Relaxed structures from a DFT study of C at the asymmetric 70° grain boundary (10 -6 -4 1)/(8 -6 -2 -9) in hcp Ru

They can include metastable forms and reference structures, such as a clean host or a free molecule. Learned potentials proposed many of the starting structures, and made any amorphous part.

The clean boundary (236 Ru atoms), relaxed in r2SCAN:
236
Lattice="9.7382 0 0 4.1066 10.3436 0 1.8878 -5.0324 32.1931" pbc="T T T"
Ru 10.279 10.177 0.027
Ru 6.545 8.134 0.322
Ru 3.91 8.487 0.29
Ru 9.913 6.444 0.541
Ru 2.799 6.115 0.569
Ru 8.797 4.07 0.798
Ru 6.177 4.415 0.778
Ru 2.449 2.377 1.019
Ru 5.062 2.043 1.08
Ru 1.318 0.011 1.343
Ru 8.416 0.346 1.312
Ru 8.787 8.667 1.613
Ru 11.403 8.319 1.674
Ru 7.657 6.282 1.924
Ru 5.03 6.625 1.887
Ru 3.935 4.25 2.137
Ru 11.056 4.585 2.091
Ru 9.941 2.193 2.388
Ru 7.308 2.55 2.404
Ru 6.166 0.195 2.702
Ru 3.552 0.506 2.662
Ru 3.913 8.855 2.923
Ru 6.505 8.493 2.983
Ru 9.934 6.801 3.241
Ru 12.533 6.493 3.276
Ru 8.822 4.406 3.434
Ru 6.181 4.759 3.484
Ru 5.058 2.386 3.74
Ru 2.45 2.701 3.715
Ru 8.393 0.7 3.944
Ru 1.335 0.347 4.005
Ru 8.846 9.001 4.228
Ru 11.421 8.709 4.413
Ru 7.619 6.653 4.538
Ru 5.021 7.044 4.637
Ru 3.937 4.628 4.747
Ru 11.018 4.89 4.75
Ru 9.966 2.522 4.975
Ru 7.295 2.912 5.072
Ru 3.576 0.814 5.367
Ru 6.172 0.505 5.489
Ru 8.769 4.874 5.96
Ru 12.258 6.794 5.995
Ru 9.737 7.275 5.989
Ru 6.96 8.707 5.991
Ru 6.143 5.237 6.224
Ru 5.003 2.848 6.252
Ru 8.632 0.201 6.426
Ru 2.348 2.886 6.492
Ru 1.366 0.337 6.589
Ru 4.394 8.42 6.679
Ru 3.672 4.982 7.168
Ru 9.493 2.487 7.34
Ru 10.788 4.957 7.438
Ru 11.329 8.771 7.374
Ru 6.969 1.919 7.662
Ru 7.723 6.891 7.797
Ru 4.755 -1.054 8.001
Ru 7.953 4.33 8.141
Ru 4.217 1.55 8.153
Ru 5.144 6.589 8.464
Ru 6.211 8.965 8.529
Ru 5.489 3.938 8.578
Ru 1.655 1.347 8.783
Ru 12.171 6.321 9
Ru 2.763 3.622 9.065
Ru 8.803 0.902 9.23
Ru 13.318 8.626 9.243
Ru 9.54 5.896 9.521
Ru 6.159 0.504 9.702
Ru 9.951 3.287 9.669
Ru 10.677 8.301 9.794
Ru 6.911 5.537 10.094
Ru 7.299 2.832 10.155
Ru 3.555 0.115 10.27
Ru 8.048 7.903 10.267
Ru 4.676 2.491 10.643
Ru 4.305 5.167 10.573
Ru 10.685 -0.206 10.809
Ru 5.432 7.551 10.878
Ru 11.446 4.814 11.145
Ru 11.818 2.152 11.23
Ru 8.051 -0.582 11.371
Ru 12.553 7.18 11.429
Ru 9.184 1.778 11.718
Ru 8.805 4.428 11.672
Ru 5.42 -0.946 11.903
Ru 9.923 6.804 11.956
Ru 6.545 1.408 12.234
Ru 6.18 4.044 12.206
Ru 2.82 -1.307 12.434
Ru 7.307 6.436 12.5
Ru 3.569 3.68 12.734
Ru 3.94 1.055 12.777
Ru 9.933 -1.667 12.993
Ru 4.684 6.065 13.026
Ru 11.052 0.689 13.311
Ru 10.672 3.313 13.271
Ru 7.312 -2.037 13.527
Ru 11.798 5.69 13.576
Ru 8.431 0.315 13.846
Ru 8.049 2.934 13.796
Ru 9.176 5.324 14.111
Ru 8.8 7.935 14.063
Ru 5.433 2.572 14.338
Ru 5.809 -0.048 14.378
Ru 6.554 4.954 14.644
Ru 6.175 7.569 14.599
Ru 3.188 -0.418 14.912
Ru 2.813 2.205 14.872
Ru 13.295 7.194 15.133
Ru 3.934 4.581 15.181
Ru 9.926 1.835 15.408
Ru 10.304 -0.776 15.454
Ru 11.048 4.213 15.715
Ru 10.67 6.829 15.672
Ru 7.306 1.469 15.948
Ru 7.683 -1.149 15.99
Ru 8.426 3.842 16.245
Ru 8.049 6.46 16.203
Ru 5.062 -1.518 16.521
Ru 4.684 1.098 16.478
Ru 5.429 6.087 16.739
Ru 5.807 3.476 16.785
Ru 11.799 0.73 17.012
Ru 2.437 -1.883 17.06
Ru 12.919 3.106 17.322
Ru 12.545 5.73 17.281
Ru 9.179 0.357 17.549
Ru 9.558 -2.258 17.595
Ru 9.923 5.359 17.815
Ru 10.299 2.74 17.855
Ru 6.933 -2.624 18.13
Ru 6.556 -0.013 18.082
Ru 7.301 4.996 18.347
Ru 7.684 2.377 18.397
Ru 3.934 -0.379 18.617
Ru 8.421 7.348 18.666
Ru 5.061 1.998 18.922
Ru 4.681 4.622 18.882
Ru 11.049 -0.754 19.167
Ru 5.799 6.978 19.2
Ru 11.793 4.256 19.416
Ru 12.164 1.631 19.459
Ru 8.426 -1.125 19.693
Ru 12.913 6.618 19.759
Ru 9.553 1.267 19.987
Ru 9.187 3.903 19.959
Ru 5.809 -1.493 20.238
Ru 10.313 6.257 20.29
Ru 6.928 0.883 20.521
Ru 6.548 3.533 20.475
Ru 3.18 -1.869 20.764
Ru 7.682 5.894 20.822
Ru 4.287 0.497 21.048
Ru 3.915 3.159 20.963
Ru 10.301 -2.24 21.315
Ru 5.048 5.517 21.384
Ru 11.057 2.82 21.55
Ru 11.428 0.144 21.62
Ru 7.685 -2.592 21.926
Ru 12.178 5.196 21.923
Ru 8.433 2.479 22.038
Ru 8.822 -0.226 22.099
Ru 5.055 -2.99 22.399
Ru 5.782 2.024 22.524
Ru 9.573 4.807 22.491
Ru 6.193 -0.585 22.672
Ru 2.414 -3.315 22.95
Ru 6.93 4.409 22.963
Ru 12.969 1.689 23.129
Ru 3.561 -1.01 23.193
Ru 14.078 3.964 23.41
Ru 10.244 1.373 23.615
Ru 9.522 -3.653 23.664
Ru 10.588 -1.278 23.729
Ru 11.516 3.762 24.041
Ru 7.78 0.981 24.052
Ru 10.978 6.365 24.192
Ru 8.009 -1.58 24.396
Ru 8.763 3.392 24.531
Ru 4.404 -3.46 24.819
Ru 4.945 0.355 24.755
Ru 6.239 2.825 24.853
Ru 12.061 0.329 25.025
Ru 11.338 -3.108 25.514
Ru 14.367 4.974 25.605
Ru 13.385 2.425 25.701
Ru 7.101 5.11 25.767
Ru 10.729 2.463 25.941
Ru 9.59 0.074 25.969
Ru 8.773 -3.396 26.203
Ru 5.996 -1.964 26.204
Ru 3.475 -1.483 26.198
Ru 6.963 0.438 26.233
Ru 9.56 4.807 26.704
Ru 12.156 4.498 26.826
Ru 8.437 2.399 27.121
Ru 5.766 2.789 27.218
Ru 4.714 0.421 27.443
Ru 11.795 0.683 27.446
Ru 10.712 -1.733 27.556
Ru 8.114 -1.341 27.655
Ru 4.312 -3.397 27.78
Ru 6.887 -3.69 27.965
Ru 7.339 4.611 28.249
Ru 14.397 4.964 28.189
Ru 13.282 2.61 28.478
Ru 10.675 2.925 28.453
Ru 9.551 0.553 28.709
Ru 6.911 0.905 28.759
Ru 3.2 -1.182 28.917
Ru 5.799 -1.49 28.952
Ru 9.228 -3.182 29.21
Ru 11.819 -3.544 29.27
Ru 12.18 4.805 29.531
Ru 9.566 5.116 29.492
Ru 8.425 2.761 29.789
Ru 5.792 3.118 29.805
Ru 4.677 0.726 30.102
Ru 11.798 1.061 30.056
Ru 10.703 -1.314 30.306
Ru 8.076 -0.971 30.269
Ru 4.329 -3.008 30.519
Ru 6.946 -3.356 30.58
Ru 14.414 5.3 30.85
Ru 7.317 4.965 30.881
Ru 10.671 3.268 31.113
Ru 13.284 2.934 31.174
Ru 9.556 0.897 31.415
Ru 6.936 1.241 31.395
Ru 12.934 -0.804 31.624
Ru 5.819 -1.133 31.652
Ru 11.822 -3.176 31.903
Ru 9.188 -2.823 31.872
Ru 5.454 -4.866 32.166

The guest in the perfect crystal (1 C and 144 Ru atoms), relaxed in r2SCAN:
145
Lattice="13.1043 0 0 -6.1207 12.337 0 0.8628 6.8929 12.0208" pbc="T T T"
Ru 0.627 2.28 0.104
Ru -2.41 8.38 0.095
Ru 0.494 6.013 0.22
Ru -2.525 12.191 0.209
Ru 4.815 4.319 0.442
Ru 1.749 10.483 0.441
Ru 7.734 1.922 0.555
Ru 4.677 8.091 0.552
Ru 9.001 6.382 0.775
C 7.4 11.362 0.833
Ru 5.85 12.621 0.751
Ru -1.184 4.005 0.892
Ru -4.154 10.103 0.916
Ru 3.139 2.297 1.115
Ru 0.082 8.465 1.111
Ru 3.001 6.069 1.225
Ru -0.053 12.242 1.226
Ru 7.322 4.375 1.446
Ru 4.22 10.533 1.457
Ru 10.226 2.007 1.572
Ru 7.189 8.107 1.563
Ru -1.596 6.448 1.781
Ru -4.577 12.686 1.819
Ru 1.33 4.068 1.894
Ru -1.73 10.223 1.892
Ru 5.65 2.36 2.115
Ru 2.589 8.52 2.116
Ru 5.513 6.132 2.225
Ru 2.449 12.307 2.229
Ru 9.831 4.439 2.451
Ru 6.742 10.536 2.531
Ru 12.756 2.061 2.569
Ru 9.706 8.212 2.559
Ru 0.913 6.51 2.783
Ru -2.146 12.683 2.782
Ru 3.842 4.12 2.891
Ru 0.789 10.289 2.896
Ru 8.154 2.421 3.119
Ru 5.102 8.585 3.119
Ru 8.029 6.193 3.23
Ru 4.95 12.369 3.242
Ru -0.759 4.497 3.451
Ru -3.796 10.655 3.487
Ru 2.174 2.127 3.585
Ru -0.89 8.269 3.561
Ru 3.421 6.565 3.785
Ru 0.372 12.74 3.787
Ru 6.353 4.18 3.894
Ru 3.286 10.348 3.901
Ru 10.67 2.48 4.117
Ru 7.607 8.645 4.119
Ru 10.54 6.251 4.235
Ru 7.478 12.43 4.248
Ru 1.751 4.561 4.453
Ru -1.303 10.724 4.452
Ru 1.616 8.331 4.562
Ru -1.438 14.5 4.563
Ru 5.935 6.628 4.788
Ru 2.871 12.8 4.79
Ru 8.862 4.237 4.9
Ru 5.79 10.408 4.93
Ru 10.122 8.702 5.123
Ru 7.064 14.877 5.12
Ru -0.059 6.318 5.229
Ru -3.113 12.487 5.237
Ru 4.265 4.613 5.45
Ru 1.204 10.783 5.454
Ru 4.127 8.391 5.563
Ru 1.07 14.561 5.564
Ru 8.449 6.684 5.792
Ru 5.385 12.856 5.79
Ru 11.373 4.299 5.898
Ru 8.316 10.468 5.907
Ru -0.473 8.769 6.12
Ru -3.528 14.936 6.127
Ru 2.454 6.376 6.227
Ru -0.602 12.544 6.231
Ru 6.774 4.674 6.454
Ru 3.71 10.845 6.459
Ru 6.642 8.451 6.567
Ru 3.579 14.622 6.566
Ru 10.959 6.751 6.792
Ru 7.901 12.92 6.79
Ru 0.778 4.36 6.897
Ru -2.28 10.53 6.895
Ru 2.037 8.829 7.121
Ru -1.021 14.995 7.121
Ru 4.969 6.435 7.229
Ru 1.905 12.606 7.234
Ru 9.281 4.737 7.456
Ru 6.225 10.904 7.46
Ru 9.152 8.511 7.567
Ru 6.087 14.681 7.561
Ru 0.363 6.812 7.781
Ru -2.694 12.981 7.789
Ru 0.23 10.597 7.895
Ru -2.827 16.761 7.898
Ru 4.552 8.89 8.124
Ru 1.488 15.056 8.123
Ru 7.475 6.497 8.234
Ru 4.415 12.667 8.237
Ru 8.738 10.962 8.459
Ru 5.672 17.13 8.451
Ru 11.662 8.578 8.565
Ru 8.599 14.74 8.568
Ru 2.889 6.872 8.757
Ru -0.183 13.043 8.788
Ru 2.744 10.652 8.9
Ru -0.313 16.817 8.897
Ru 7.063 8.95 9.125
Ru 3.996 15.117 9.124
Ru 9.982 6.556 9.235
Ru 6.928 12.72 9.235
Ru -4.92 17.188 9.439
Ru -1.861 11.03 9.453
Ru 1.072 8.636 9.569
Ru -1.991 14.8 9.571
Ru 5.393 6.932 9.786
Ru 2.326 13.1 9.793
Ru 5.258 10.715 9.902
Ru 2.187 16.877 9.9
Ru 9.569 9.011 10.126
Ru 6.505 15.154 10.102
Ru 12.475 6.625 10.2
Ru 9.438 12.783 10.236
Ru -2.392 17.248 10.446
Ru 0.65 11.088 10.457
Ru 3.577 8.695 10.569
Ru 0.525 14.86 10.568
Ru 7.89 6.992 10.791
Ru 4.837 13.161 10.796
Ru 7.766 10.771 10.904
Ru 4.704 16.934 10.906
Ru 12.078 9.068 11.128
Ru 9.027 15.219 11.118
Ru 1.937 6.745 11.157
Ru -1.152 12.841 11.236
Ru 3.166 11.148 11.463
Ru 0.109 17.31 11.458
Ru 6.09 8.761 11.572
Ru 3.029 14.92 11.573
Ru 10.409 7.058 11.796
Ru 7.349 13.212 11.793
Ru 10.275 10.832 11.907
Ru 7.136 16.931 11.869

The guest in the perfect crystal (1 C and 144 Ru atoms), relaxed in r2SCAN:
145
Lattice="13.1043 0 0 -6.1207 12.337 0 0.8628 6.8929 12.0208" pbc="T T T"
Ru 0.633 2.242 0.116
Ru -2.406 8.416 0.117
Ru 6.256 10.264 0.128
Ru 0.496 6.01 0.225
Ru -2.568 12.183 0.225
Ru 4.816 4.311 0.445
Ru 1.748 10.484 0.45
Ru 7.738 1.922 0.563
Ru 4.662 8.09 0.581
Ru 8.995 6.365 0.797
Ru 5.927 12.635 0.808
Ru -1.178 3.999 0.892
Ru -4.232 10.177 0.919
Ru 3.138 2.294 1.115
Ru 0.09 8.463 1.117
Ru 3.007 6.075 1.23
Ru -0.056 12.243 1.228
Ru 7.325 4.372 1.45
Ru 4.196 10.551 1.499
Ru 10.24 1.991 1.565
Ru 7.192 8.151 1.589
Ru -1.589 6.446 1.785
Ru -4.65 12.626 1.793
Ru 1.332 4.059 1.894
Ru -1.725 10.223 1.892
Ru 5.651 2.354 2.118
Ru 2.587 8.524 2.124
Ru 5.518 6.136 2.228
Ru 2.444 12.313 2.232
Ru 9.839 4.43 2.46
Ru 6.793 10.614 2.533
Ru 12.768 2.054 2.568
Ru 9.703 8.21 2.559
Ru 0.916 6.507 2.784
Ru -2.143 12.677 2.783
Ru 3.845 4.116 2.889
Ru 0.785 10.289 2.899
Ru 8.158 2.42 3.126
Ru 5.097 8.583 3.133
Ru 8.028 6.195 3.233
Ru 4.962 12.37 3.243
Ru -0.757 4.498 3.451
Ru -3.811 10.665 3.458
Ru 2.173 2.107 3.564
Ru -0.889 8.273 3.561
Ru 3.431 6.57 3.785
Ru 0.364 12.739 3.787
Ru 6.355 4.178 3.895
Ru 3.287 10.342 3.914
Ru 10.67 2.479 4.122
Ru 7.614 8.641 4.128
Ru 10.538 6.257 4.231
Ru 7.486 12.429 4.241
Ru 1.756 4.558 4.446
Ru -1.303 10.722 4.455
Ru 1.619 8.331 4.568
Ru -1.44 14.5 4.559
Ru 5.94 6.631 4.788
Ru 2.874 12.799 4.791
Ru 8.861 4.24 4.9
Ru 5.8 10.402 4.911
Ru 10.126 8.704 5.119
Ru 7.065 14.87 5.111
Ru -0.055 6.32 5.225
Ru -3.108 12.478 5.225
Ru 4.269 4.617 5.445
Ru 1.202 10.783 5.46
Ru 4.13 8.391 5.573
Ru 1.069 14.56 5.562
Ru 8.45 6.688 5.79
Ru 5.385 12.856 5.789
Ru 11.378 4.297 5.893
Ru 8.317 10.465 5.898
Ru -0.471 8.772 6.116
Ru -3.526 14.936 6.115
Ru 2.461 6.375 6.226
Ru -0.6 12.54 6.235
Ru 6.777 4.672 6.453
Ru 3.711 10.844 6.467
Ru 6.646 8.45 6.571
Ru 3.573 14.623 6.57
Ru 10.962 6.75 6.79
Ru 7.9 12.913 6.79
Ru 0.771 4.359 6.856
Ru -2.276 10.526 6.898
Ru 2.043 8.831 7.124
Ru -1.006 14.986 7.106
Ru 4.975 6.44 7.232
Ru 1.908 12.601 7.237
Ru 9.287 4.733 7.457
Ru 6.223 10.895 7.46
Ru 6.078 14.676 7.528
Ru 9.155 8.506 7.566
Ru 0.348 6.823 7.78
Ru -2.687 12.971 7.789
Ru 0.236 10.585 7.9
Ru -2.784 16.756 7.877
Ru 4.559 8.892 8.126
Ru 1.486 15.051 8.119
Ru 7.481 6.495 8.238
Ru 4.417 12.659 8.235
Ru 8.746 10.944 8.446
Ru 5.668 17.135 8.45
Ru 8.619 14.718 8.538
Ru 11.664 8.572 8.573
Ru 2.902 6.883 8.798
Ru -0.173 13.032 8.794
Ru 2.747 10.647 8.908
Ru -0.31 16.812 8.897
Ru 7.065 8.943 9.126
Ru 3.985 15.127 9.116
Ru 9.99 6.555 9.241
Ru 6.934 12.677 9.232
Ru -4.844 17.271 9.279
Ru -1.849 11.018 9.459
Ru 1.071 8.629 9.573
Ru -1.946 14.795 9.551
Ru 5.389 6.929 9.797
Ru 2.327 13.095 9.797
Ru 5.255 10.701 9.91
Ru 2.196 16.881 9.912
Ru 6.404 15.035 10.023
Ru 9.574 9.003 10.131
Ru 9.448 12.738 10.233
Ru 12.49 6.642 10.251
Ru 0.658 11.082 10.462
Ru -2.389 17.256 10.462
Ru 3.581 8.691 10.578
Ru 0.531 14.858 10.572
C 7.721 16.181 10.706
Ru 7.903 6.996 10.801
Ru 4.836 13.138 10.816
Ru 7.77 10.761 10.903
Ru 4.684 16.948 10.923
Ru 12.081 9.073 11.133
Ru 9.19 15.1 11.132
Ru -1.145 12.838 11.24
Ru 1.908 6.701 11.257
Ru 3.164 11.139 11.468
Ru 0.102 17.312 11.467
Ru 6.091 8.751 11.578
Ru 3.04 14.922 11.576
Ru 10.401 7.062 11.807
Ru 7.351 13.204 11.807
Ru 10.281 10.824 11.915

The guest in the perfect crystal (1 C and 143 Ru atoms), relaxed in r2SCAN:
144
Lattice="13.1043 0 0 -6.1207 12.337 0 0.8628 6.8929 12.0208" pbc="T T T"
Ru 0.626 2.228 0.114
Ru -2.433 8.401 0.114
Ru 0.493 6.012 0.222
Ru -2.574 12.183 0.229
Ru 4.813 4.308 0.448
Ru 1.748 10.48 0.449
Ru 7.733 1.918 0.562
Ru 4.679 8.088 0.555
Ru 8.994 6.383 0.782
Ru 5.932 12.562 0.785
Ru -1.189 3.988 0.887
Ru -4.245 10.166 0.889
Ru 3.129 2.294 1.13
Ru 0.069 8.467 1.108
Ru 3.006 6.071 1.224
Ru -0.062 12.238 1.224
Ru 7.318 4.368 1.446
Ru 4.26 10.541 1.449
Ru 10.242 1.98 1.551
Ru 7.189 8.15 1.557
Ru -1.587 6.423 1.803
Ru -4.667 12.634 1.807
Ru 1.313 4.057 1.874
Ru -1.74 10.234 1.898
Ru 5.644 2.353 2.117
Ru 2.588 8.527 2.112
Ru 5.515 6.128 2.226
Ru 2.45 12.298 2.226
Ru 9.827 4.43 2.45
Ru 6.773 10.601 2.453
Ru 12.749 2.017 2.567
Ru 9.703 8.205 2.562
Ru 0.911 6.514 2.778
Ru -2.159 12.686 2.792
Ru 3.848 4.125 2.891
Ru 0.777 10.284 2.894
Ru 8.183 2.408 3.122
Ru 5.099 8.581 3.117
Ru 8.021 6.194 3.227
Ru 4.963 12.362 3.232
Ru -0.767 4.486 3.452
Ru -3.824 10.658 3.451
Ru 2.067 2.106 3.62
Ru -0.895 8.27 3.563
Ru 3.444 6.589 3.781
Ru 0.362 12.737 3.783
Ru 6.354 4.171 3.896
Ru 3.288 10.344 3.893
Ru 10.665 2.47 4.122
Ru 7.609 8.646 4.12
Ru 10.526 6.252 4.233
Ru 7.458 12.421 4.215
Ru 1.759 4.624 4.407
Ru -1.312 10.719 4.454
Ru 1.618 8.332 4.565
Ru -1.43 14.494 4.566
Ru 5.933 6.626 4.788
Ru 2.866 12.792 4.786
Ru 8.856 4.239 4.896
Ru 5.801 10.398 4.9
Ru 10.119 8.704 5.122
C 0.998 2.994 5.193
Ru -0.077 6.325 5.228
Ru -3.122 12.459 5.237
Ru 4.28 4.622 5.458
Ru 1.201 10.776 5.458
Ru 4.125 8.394 5.572
Ru 1.066 14.558 5.565
Ru 8.445 6.688 5.789
Ru 5.382 12.856 5.786
Ru 11.36 4.281 5.913
Ru 8.306 10.457 5.897
Ru -0.473 8.763 6.12
Ru 2.462 6.386 6.235
Ru -0.604 12.541 6.232
Ru -3.476 14.891 6.174
Ru 3.726 10.858 6.45
Ru 6.773 4.67 6.457
Ru 6.636 8.448 6.569
Ru 3.584 14.613 6.562
Ru 0.734 4.276 6.832
Ru 10.957 6.745 6.793
Ru 7.891 12.911 6.792
Ru -2.279 10.524 6.899
Ru 2.035 8.826 7.127
Ru -0.997 15 7.139
Ru 4.964 6.436 7.24
Ru 1.902 12.599 7.238
Ru 9.29 4.732 7.454
Ru 6.219 10.898 7.461
Ru 9.151 8.515 7.571
Ru 6.069 14.684 7.563
Ru 0.367 6.792 7.785
Ru -2.693 12.968 7.8
Ru 0.229 10.583 7.902
Ru -2.819 16.754 7.908
Ru 4.544 8.882 8.132
Ru 1.491 15.052 8.122
Ru 7.477 6.492 8.239
Ru 4.412 12.656 8.243
Ru 8.725 10.982 8.44
Ru 5.688 17.115 8.437
Ru 11.664 8.559 8.565
Ru 8.591 14.726 8.59
Ru 2.876 6.868 8.796
Ru -0.183 13.034 8.8
Ru 2.738 10.648 8.903
Ru -0.319 16.819 8.91
Ru 7.057 8.944 9.129
Ru 4.007 15.108 9.129
Ru 9.986 6.551 9.24
Ru 6.917 12.719 9.245
Ru -4.92 17.182 9.445
Ru -1.86 11.012 9.466
Ru 1.067 8.629 9.574
Ru -1.991 14.798 9.575
Ru 5.384 6.929 9.793
Ru 2.325 13.099 9.795
Ru 5.249 10.702 9.91
Ru 2.199 16.871 9.898
Ru 9.571 9.003 10.129
Ru 6.511 15.176 10.131
Ru 12.499 6.609 10.235
Ru 9.438 12.783 10.242
Ru 0.649 11.079 10.465
Ru -2.411 17.256 10.473
Ru 3.571 8.692 10.586
Ru 0.516 14.862 10.575
Ru 7.894 6.995 10.801
Ru 4.835 13.157 10.798
Ru 7.764 10.767 10.903
Ru 4.703 16.938 10.906
Ru 12.076 9.067 11.132
Ru 9.024 15.23 11.129
Ru 1.901 6.67 11.244
Ru -1.154 12.842 11.248
Ru 3.157 11.143 11.467
Ru 0.104 17.309 11.465
Ru 6.086 8.751 11.577
Ru 3.026 14.92 11.576
Ru 10.411 7.044 11.791
Ru 7.349 13.216 11.803
Ru 10.27 10.826 11.909
Ru 7.213 17 11.909
